Relaxed structures from a DFT study of CH3CHC(O)CHCCHCHC adsorbed on Ru(0001)

They can include metastable forms and reference structures, such as a clean host or a free molecule. Learned potentials proposed many of the starting structures, and made any amorphous part.

A slab (C8H7ORu64), relaxed in rev-vdW-DF2 with the first 32 atoms held:
80
Lattice="10.8425 0 0 -5.4212 9.3898 0 0 0 22.5" pbc="T T F"
Ru 0 1.565 6
Ru 2.711 1.565 6
Ru 5.421 1.565 6
Ru 8.132 1.565 6
Ru -1.355 3.912 6
Ru 1.355 3.912 6
Ru 4.066 3.912 6
Ru 6.777 3.912 6
Ru -2.711 6.26 6
Ru 0 6.26 6
Ru 2.711 6.26 6
Ru 5.421 6.26 6
Ru -4.066 8.607 6
Ru -1.355 8.607 6
Ru 1.355 8.607 6
Ru 4.066 8.607 6
Ru 1.355 0.783 8.138
Ru 4.066 0.783 8.138
Ru 6.777 0.783 8.138
Ru 9.487 0.783 8.138
Ru 0 3.13 8.138
Ru 2.711 3.13 8.138
Ru 5.421 3.13 8.138
Ru 8.132 3.13 8.138
Ru -1.355 5.477 8.138
Ru 1.355 5.477 8.138
Ru 4.066 5.477 8.138
Ru 6.777 5.477 8.138
Ru -2.711 7.825 8.138
Ru 0 7.825 8.138
Ru 2.711 7.825 8.138
Ru 5.421 7.825 8.138
Ru -2.728 6.275 10.245
Ru -4.06 8.621 10.233
Ru 0.016 1.551 10.289
Ru 2.71 1.558 10.284
Ru 5.436 1.57 10.275
Ru 8.129 1.565 10.275
Ru -1.352 3.899 10.257
Ru 1.365 3.907 10.27
Ru 4.074 3.907 10.271
Ru 6.784 3.913 10.264
Ru 5.43 6.238 10.284
Ru 0.011 6.254 10.252
Ru 2.716 6.255 10.274
Ru -1.337 8.629 10.258
Ru 1.362 8.602 10.264
Ru 4.066 8.613 10.274
Ru 4.1 0.828 12.329
Ru 6.78 0.805 12.318
Ru 9.458 0.81 12.325
Ru 0.012 3.075 12.325
Ru 2.715 3.102 12.339
Ru 5.425 3.138 12.338
Ru 8.13 3.102 12.319
Ru 4.061 5.443 12.327
Ru -1.37 5.455 12.3
Ru 2.736 7.839 12.327
Ru 5.374 7.778 12.348
Ru 1.339 0.823 12.443
Ru 1.353 5.446 12.373
Ru 6.755 5.473 12.438
Ru -2.633 7.823 12.412
Ru 0.021 7.857 12.364
C -4.07 8.611 13.627
C -2.57 6.504 14.01
O 0.994 5.526 14.415
C -1.395 5.756 14.411
C -0.045 6.352 14.399
C 6.162 7.62 14.46
H 2.39 7.718 14.546
C 0.19 7.774 14.544
C 6.937 6.376 14.551
H -1.497 4.867 15.048
H -0.661 8.331 14.952
C 1.535 8.192 15.092
H 1.662 9.284 15.053
H 5.367 7.833 15.182
H 6.713 5.66 15.353
H 1.665 7.86 16.139

A slab (C8H7ORu64), relaxed in rev-vdW-DF2 with the first 32 atoms held:
80
Lattice="10.8425 0 0 -5.4212 9.3898 0 0 0 22.5" pbc="T T F"
Ru 0 1.565 6
Ru 2.711 1.565 6
Ru 5.421 1.565 6
Ru 8.132 1.565 6
Ru -1.355 3.912 6
Ru 1.355 3.912 6
Ru 4.066 3.912 6
Ru 6.777 3.912 6
Ru -2.711 6.26 6
Ru 0 6.26 6
Ru 2.711 6.26 6
Ru 5.421 6.26 6
Ru -4.066 8.607 6
Ru -1.355 8.607 6
Ru 1.355 8.607 6
Ru 4.066 8.607 6
Ru 1.355 0.783 8.138
Ru 4.066 0.783 8.138
Ru 6.777 0.783 8.138
Ru 9.487 0.783 8.138
Ru 0 3.13 8.138
Ru 2.711 3.13 8.138
Ru 5.421 3.13 8.138
Ru 8.132 3.13 8.138
Ru -1.355 5.477 8.138
Ru 1.355 5.477 8.138
Ru 4.066 5.477 8.138
Ru 6.777 5.477 8.138
Ru -2.711 7.825 8.138
Ru 0 7.825 8.138
Ru 2.711 7.825 8.138
Ru 5.421 7.825 8.138
Ru 2.711 1.558 10.239
Ru 5.409 1.576 10.24
Ru 8.136 1.567 10.227
Ru 0.011 6.234 10.245
Ru 0.017 1.565 10.258
Ru -1.347 3.908 10.27
Ru 1.361 3.899 10.279
Ru 4.071 3.906 10.285
Ru 6.778 3.902 10.271
Ru -2.693 6.254 10.272
Ru 2.714 6.259 10.277
Ru 5.43 6.255 10.272
Ru -4.052 8.611 10.276
Ru -1.345 8.609 10.272
Ru 1.37 8.618 10.266
Ru 4.059 8.59 10.268
Ru 1.415 0.755 12.318
Ru 9.528 0.757 12.318
Ru 2.738 3.106 12.325
Ru 5.405 3.155 12.334
Ru 8.117 3.157 12.343
Ru -1.34 5.508 12.318
Ru 1.378 5.45 12.321
Ru 4.079 5.479 12.33
Ru 6.768 5.494 12.318
Ru -2.744 7.803 12.341
Ru 5.453 7.798 12.323
Ru 4.097 0.761 12.435
Ru 0.025 3.116 12.386
Ru 0.005 7.772 12.362
Ru 2.711 7.796 12.436
Ru 6.797 0.814 12.452
C -0.013 9.368 13.717
C 7.992 0.184 14.019
C 9.212 0.845 14.437
C 9.337 2.308 14.415
O 8.248 3.052 14.366
C 0.553 8.316 14.493
C -0.211 2.966 14.571
C 2.024 8.348 14.555
H 0.572 2.275 14.915
H -0.964 4.988 14.88
H 9.925 0.306 15.076
H 0.791 4.792 15.164
H -0.017 7.716 15.21
C -0.191 4.305 15.278
H 2.539 7.792 15.349
H -0.393 4.188 16.36
